Relaxed structures from a DFT study of CH3CH2CH adsorbed on Al-terminated θ-CuAl2(001)

They can include metastable forms and reference structures, such as a clean host or a free molecule. Learned potentials proposed many of the starting structures, and made any amorphous part.

A slab (Al64C3Cu24H6), relaxed in rev-vdW-DF2 with the first 48 atoms held:
97
Lattice="12.0884 0 0 0 12.0884 0 0 0 25" pbc="T T F"
Al 3.979 0.957 6
Al 10.023 0.957 6
Al 0.957 2.065 6
Al 7.001 2.065 6
Al 5.088 3.979 6
Al 11.132 3.979 6
Al 2.065 5.088 6
Al 8.11 5.088 6
Al 3.979 7.001 6
Al 10.023 7.001 6
Al 0.957 8.11 6
Al 7.001 8.11 6
Al 5.088 10.023 6
Al 11.132 10.023 6
Al 2.065 11.132 6
Al 8.11 11.132 6
Cu 0 0 7.218
Cu 6.044 0 7.218
Cu 3.022 3.022 7.218
Cu 9.066 3.022 7.218
Cu 0 6.044 7.218
Cu 6.044 6.044 7.218
Cu 3.022 9.066 7.218
Cu 9.066 9.066 7.218
Al 2.065 0.957 8.435
Al 8.11 0.957 8.435
Al 5.088 2.065 8.435
Al 11.132 2.065 8.435
Al 0.957 3.979 8.435
Al 7.001 3.979 8.435
Al 3.979 5.088 8.435
Al 10.023 5.088 8.435
Al 2.065 7.001 8.435
Al 8.11 7.001 8.435
Al 5.088 8.11 8.435
Al 11.132 8.11 8.435
Al 0.957 10.023 8.435
Al 7.001 10.023 8.435
Al 3.979 11.132 8.435
Al 10.023 11.132 8.435
Cu 0 0 9.653
Cu 6.044 0 9.653
Cu 3.022 3.022 9.653
Cu 9.066 3.022 9.653
Cu 0 6.044 9.653
Cu 6.044 6.044 9.653
Cu 3.022 9.066 9.653
Cu 9.066 9.066 9.653
Al 10.027 0.937 10.811
Al 4.008 0.985 10.828
Al 0.954 2.085 10.817
Al 11.134 3.962 10.816
Al 2.062 5.109 10.807
Al 8.082 5.059 10.832
Al 3.959 7.005 10.808
Al 9.984 6.96 10.816
Al 0.946 8.121 10.808
Al 6.983 8.11 10.817
Al 5.106 10.017 10.815
Al 11.147 10.008 10.803
Al 8.131 11.128 10.81
Al 2.106 11.172 10.819
Al 6.982 2.082 10.867
Al 5.106 3.957 10.858
Cu 0.032 0.008 12.121
Cu 6.077 0.008 12.128
Cu 9.052 2.991 12.131
Cu 3.036 3.053 12.128
Cu 6.015 6.026 12.132
Cu 12.058 6.041 12.119
Cu 9.06 9.037 12.118
Cu 3.026 9.097 12.12
Al 8.258 0.807 13.041
Al 3.84 5.228 13.031
Al 2.114 0.956 13.108
Al 11.173 2.091 13.103
Al 0.924 3.965 13.105
Al 9.977 5.088 13.109
Al 8.116 6.952 13.105
Al 2.004 7.062 13.145
Al 5.102 8.138 13.109
Al 11.158 8.137 13.086
Al 0.925 9.993 13.085
Al 6.976 9.977 13.101
Al 10.098 11.058 13.148
Al 3.979 11.176 13.106
Al 4.985 1.957 13.234
Al 7.06 4.034 13.207
C 6.032 2.998 14.587
H 6.748 2.299 15.066
H 4.48 4.41 15.199
C 5.275 3.781 15.664
H 6.655 5.452 15.883
H 4.721 3.089 16.325
C 6.165 4.69 16.512
H 6.958 4.107 17.004
H 5.588 5.212 17.292

A slab (Al64C3Cu24H6), relaxed in rev-vdW-DF2 with the first 48 atoms held:
97
Lattice="12.0884 0 0 0 12.0884 0 0 0 25" pbc="T T F"
Al 3.979 0.957 6
Al 10.023 0.957 6
Al 0.957 2.065 6
Al 7.001 2.065 6
Al 5.088 3.979 6
Al 11.132 3.979 6
Al 2.065 5.088 6
Al 8.11 5.088 6
Al 3.979 7.001 6
Al 10.023 7.001 6
Al 0.957 8.11 6
Al 7.001 8.11 6
Al 5.088 10.023 6
Al 11.132 10.023 6
Al 2.065 11.132 6
Al 8.11 11.132 6
Cu 0 0 7.218
Cu 6.044 0 7.218
Cu 3.022 3.022 7.218
Cu 9.066 3.022 7.218
Cu 0 6.044 7.218
Cu 6.044 6.044 7.218
Cu 3.022 9.066 7.218
Cu 9.066 9.066 7.218
Al 2.065 0.957 8.435
Al 8.11 0.957 8.435
Al 5.088 2.065 8.435
Al 11.132 2.065 8.435
Al 0.957 3.979 8.435
Al 7.001 3.979 8.435
Al 3.979 5.088 8.435
Al 10.023 5.088 8.435
Al 2.065 7.001 8.435
Al 8.11 7.001 8.435
Al 5.088 8.11 8.435
Al 11.132 8.11 8.435
Al 0.957 10.023 8.435
Al 7.001 10.023 8.435
Al 3.979 11.132 8.435
Al 10.023 11.132 8.435
Cu 0 0 9.653
Cu 6.044 0 9.653
Cu 3.022 3.022 9.653
Cu 9.066 3.022 9.653
Cu 0 6.044 9.653
Cu 6.044 6.044 9.653
Cu 3.022 9.066 9.653
Cu 9.066 9.066 9.653
Al 10.027 0.935 10.81
Al 4.008 0.984 10.832
Al 0.957 2.083 10.817
Al 11.138 3.96 10.815
Al 2.061 5.107 10.808
Al 8.081 5.058 10.828
Al 3.958 7.004 10.807
Al 9.983 6.96 10.819
Al 0.946 8.121 10.809
Al 6.982 8.112 10.817
Al 5.104 10.02 10.816
Al 11.147 10.008 10.803
Al 8.129 11.127 10.811
Al 2.106 11.171 10.816
Al 6.985 2.084 10.867
Al 5.109 3.96 10.858
Cu 0.03 0.006 12.118
Cu 6.076 0.014 12.131
Cu 9.058 2.99 12.128
Cu 3.041 3.051 12.132
Cu 6.014 6.03 12.128
Cu 12.058 6.04 12.12
Cu 9.059 9.034 12.121
Cu 3.025 9.096 12.119
Al 8.259 0.808 13.041
Al 3.839 5.226 13.031
Al 2.115 0.95 13.105
Al 11.178 2.091 13.101
Al 0.928 3.965 13.109
Al 9.979 5.088 13.106
Al 8.11 6.952 13.108
Al 2.004 7.062 13.145
Al 5.101 8.143 13.105
Al 11.162 8.141 13.085
Al 0.929 9.997 13.087
Al 6.975 9.982 13.103
Al 10.097 11.057 13.148
Al 3.978 11.178 13.109
Al 5.032 2.007 13.207
Al 7.109 4.082 13.235
C 6.068 3.035 14.587
H 6.767 2.319 15.066
H 4.654 4.586 15.2
C 5.284 3.791 15.664
H 3.615 2.408 15.882
H 5.975 4.346 16.325
C 4.376 2.9 16.512
H 4.961 2.107 17.003
H 3.854 3.474 17.292

A slab (Al64C3Cu24H6), relaxed in rev-vdW-DF2 with the first 48 atoms held:
97
Lattice="12.0884 0 0 0 12.0884 0 0 0 25" pbc="T T F"
Al 3.979 0.957 6
Al 10.023 0.957 6
Al 0.957 2.065 6
Al 7.001 2.065 6
Al 5.088 3.979 6
Al 11.132 3.979 6
Al 2.065 5.088 6
Al 8.11 5.088 6
Al 3.979 7.001 6
Al 10.023 7.001 6
Al 0.957 8.11 6
Al 7.001 8.11 6
Al 5.088 10.023 6
Al 11.132 10.023 6
Al 2.065 11.132 6
Al 8.11 11.132 6
Cu 0 0 7.218
Cu 6.044 0 7.218
Cu 3.022 3.022 7.218
Cu 9.066 3.022 7.218
Cu 0 6.044 7.218
Cu 6.044 6.044 7.218
Cu 3.022 9.066 7.218
Cu 9.066 9.066 7.218
Al 2.065 0.957 8.435
Al 8.11 0.957 8.435
Al 5.088 2.065 8.435
Al 11.132 2.065 8.435
Al 0.957 3.979 8.435
Al 7.001 3.979 8.435
Al 3.979 5.088 8.435
Al 10.023 5.088 8.435
Al 2.065 7.001 8.435
Al 8.11 7.001 8.435
Al 5.088 8.11 8.435
Al 11.132 8.11 8.435
Al 0.957 10.023 8.435
Al 7.001 10.023 8.435
Al 3.979 11.132 8.435
Al 10.023 11.132 8.435
Cu 0 0 9.653
Cu 6.044 0 9.653
Cu 3.022 3.022 9.653
Cu 9.066 3.022 9.653
Cu 0 6.044 9.653
Cu 6.044 6.044 9.653
Cu 3.022 9.066 9.653
Cu 9.066 9.066 9.653
Al 10.026 0.936 10.808
Al 4.006 0.986 10.832
Al 0.954 2.083 10.816
Al 11.134 3.96 10.817
Al 2.061 5.107 10.811
Al 8.08 5.059 10.828
Al 3.957 7.005 10.81
Al 9.982 6.961 10.819
Al 0.941 8.124 10.803
Al 6.982 8.116 10.815
Al 5.105 10.023 10.817
Al 11.143 10.012 10.809
Al 8.129 11.128 10.808
Al 2.104 11.173 10.816
Al 6.982 2.087 10.858
Al 5.106 3.963 10.867
Cu 0.029 0.004 12.119
Cu 6.072 0.019 12.133
Cu 9.052 2.992 12.129
Cu 3.035 3.054 12.13
Cu 6.012 6.036 12.128
Cu 12.056 6.037 12.121
Cu 9.062 9.036 12.121
Cu 3.028 9.096 12.118
Al 8.247 0.818 13.033
Al 3.83 5.238 13.04
Al 2.111 0.957 13.109
Al 11.165 2.08 13.105
Al 0.916 3.953 13.103
Al 9.974 5.089 13.108
Al 8.109 6.957 13.106
Al 1.99 7.075 13.148
Al 11.163 8.14 13.085
Al 5.112 8.156 13.101
Al 0.931 9.996 13.087
Al 6.987 9.995 13.109
Al 10.083 11.071 13.145
Al 3.972 11.181 13.105
Al 5.028 2.011 13.207
Al 7.104 4.087 13.235
C 6.053 3.05 14.587
H 5.335 3.752 15.06
H 7.595 1.633 15.213
C 6.802 2.269 15.67
H 5.41 0.609 15.895
H 7.357 2.962 16.329
C 5.903 1.372 16.521
H 5.111 1.964 17.006
H 6.472 0.851 17.307

A slab (Al64C3Cu24H6), relaxed in rev-vdW-DF2 with the first 48 atoms held:
97
Lattice="12.0884 0 0 0 12.0884 0 0 0 25" pbc="T T F"
Al 3.979 0.957 6
Al 10.023 0.957 6
Al 0.957 2.065 6
Al 7.001 2.065 6
Al 5.088 3.979 6
Al 11.132 3.979 6
Al 2.065 5.088 6
Al 8.11 5.088 6
Al 3.979 7.001 6
Al 10.023 7.001 6
Al 0.957 8.11 6
Al 7.001 8.11 6
Al 5.088 10.023 6
Al 11.132 10.023 6
Al 2.065 11.132 6
Al 8.11 11.132 6
Cu 0 0 7.218
Cu 6.044 0 7.218
Cu 3.022 3.022 7.218
Cu 9.066 3.022 7.218
Cu 0 6.044 7.218
Cu 6.044 6.044 7.218
Cu 3.022 9.066 7.218
Cu 9.066 9.066 7.218
Al 2.065 0.957 8.435
Al 8.11 0.957 8.435
Al 5.088 2.065 8.435
Al 11.132 2.065 8.435
Al 0.957 3.979 8.435
Al 7.001 3.979 8.435
Al 3.979 5.088 8.435
Al 10.023 5.088 8.435
Al 2.065 7.001 8.435
Al 8.11 7.001 8.435
Al 5.088 8.11 8.435
Al 11.132 8.11 8.435
Al 0.957 10.023 8.435
Al 7.001 10.023 8.435
Al 3.979 11.132 8.435
Al 10.023 11.132 8.435
Cu 0 0 9.653
Cu 6.044 0 9.653
Cu 3.022 3.022 9.653
Cu 9.066 3.022 9.653
Cu 0 6.044 9.653
Cu 6.044 6.044 9.653
Cu 3.022 9.066 9.653
Cu 9.066 9.066 9.653
Al 10.006 0.94 10.8
Al 3.958 0.952 10.813
Al 0.934 2.058 10.805
Al 6.956 2.108 10.818
Al 5.052 4.013 10.837
Al 11.124 3.956 10.805
Al 8.108 5.104 10.82
Al 10.018 6.981 10.813
Al 0.99 8.075 10.835
Al 7.006 8.131 10.806
Al 5.109 10.029 10.806
Al 11.174 9.979 10.818
Al 2.082 11.131 10.82
Al 8.12 11.142 10.81
Al 2.084 5.106 10.884
Al 3.958 6.98 10.859
Cu 6.041 0.034 12.119
Cu 2.99 3.039 12.126
Cu 9.031 3.03 12.12
Cu 0.015 6.012 12.125
Cu 6.03 6.076 12.135
Cu 3.054 9.053 12.134
Cu 9.1 9.063 12.119
Cu 0.008 12.054 12.12
Al 0.786 3.808 13.025
Al 5.226 8.249 13.022
Al 2.084 0.926 13.106
Al 8.139 0.929 13.085
Al 5.082 2.112 13.108
Al 6.949 3.978 13.115
Al 9.991 5.107 13.106
Al 8.153 6.984 13.102
Al 11.179 8.104 13.107
Al 0.955 9.971 13.114
Al 7.058 10.081 13.143
Al 3.961 11.176 13.102
Al 9.995 11.161 13.085
Al 11.038 1.972 13.158
Al 1.991 7.099 13.247
Al 4.079 5.012 13.255
C 2.879 5.904 14.605
H 2.098 5.124 14.761
H 5.342 7.08 15.543
H 4.09 8.36 15.525
C 3.329 6.37 16
C 4.418 7.436 16.032
H 3.682 5.495 16.576
H 2.452 6.752 16.554
H 4.684 7.711 17.064
